Relaxed crystal structures

BaPd4Ga6 (P-6m2), relaxed in r2SCAN:
{"group": "P-6m2", "cell": {"a": 7.39, "c": 4.159}, "sites": [["Ba", "1a", 0, 0, 0], ["Pd", "1c", "1/3", "2/3", 0], ["Pd", "3k", 0.793, 0.207, 0.5], ["Ga", "3j", 0.5354, 0.4646, 0], ["Ga", "3k", 0.2037, 0.7963, 0.5]]}

BaCdGa3 (I-4m2), relaxed in r2SCAN:
{"group": "I-4m2", "cell": {"a": 4.599, "c": 11.214}, "sites": [["Ba", "2a", 0, 0, 0], ["Cd", "2c", 0, 0.5, 0.25], ["Ga", "2d", 0, 0.5, 0.75], ["Ga", "4e", 0, 0, 0.3839]]}

BaPdGa (P213), relaxed in r2SCAN:
{"group": "P2_13", "cell": {"a": 6.892}, "sites": [["Ba", "4a", 0.0962, 0.0962, 0.0962], ["Pd", "4a", 0.8361, 0.8361, 0.8361], ["Ga", "4a", 0.4016, 0.4016, 0.4016]]}

BaPdGa (Pnma), relaxed in r2SCAN:
{"group": "Pnma", "cell": {"a": 7.743, "b": 4.368, "c": 9.253}, "sites": [["Ba", "4c", 0.0249, 0.25, 0.6908], ["Pd", "4c", 0.308, 0.25, 0.4188], ["Ga", "4c", 0.1445, 0.25, 0.0519]]}

BaRh2Ga2 (Fddd), relaxed in r2SCAN:
{"group": "Fddd", "origin": 2, "cell": {"a": 6.045, "b": 10.695, "c": 13.329}, "sites": [["Ba", "8a", 0.125, 0.125, 0.125], ["Rh", "16g", 0.125, 0.125, 0.5051], ["Ga", "16f", 0.125, 0.449, 0.125]]}

BaRh2Ga2 (I4/mmm), relaxed in r2SCAN:
{"group": "I4/mmm", "cell": {"a": 4.424, "c": 10.597}, "sites": [["Ba", "2a", 0, 0, 0], ["Rh", "4d", 0, 0.5, 0.25], ["Ga", "4e", 0, 0, 0.3535]]}

BaZnGa (P-6m2), relaxed in r2SCAN:
{"group": "P-6m2", "cell": {"a": 4.399, "c": 5.129}, "sites": [["Ba", "1a", 0, 0, 0], ["Zn", "1d", "1/3", "2/3", 0.5], ["Ga", "1f", "2/3", "1/3", 0.5]]}
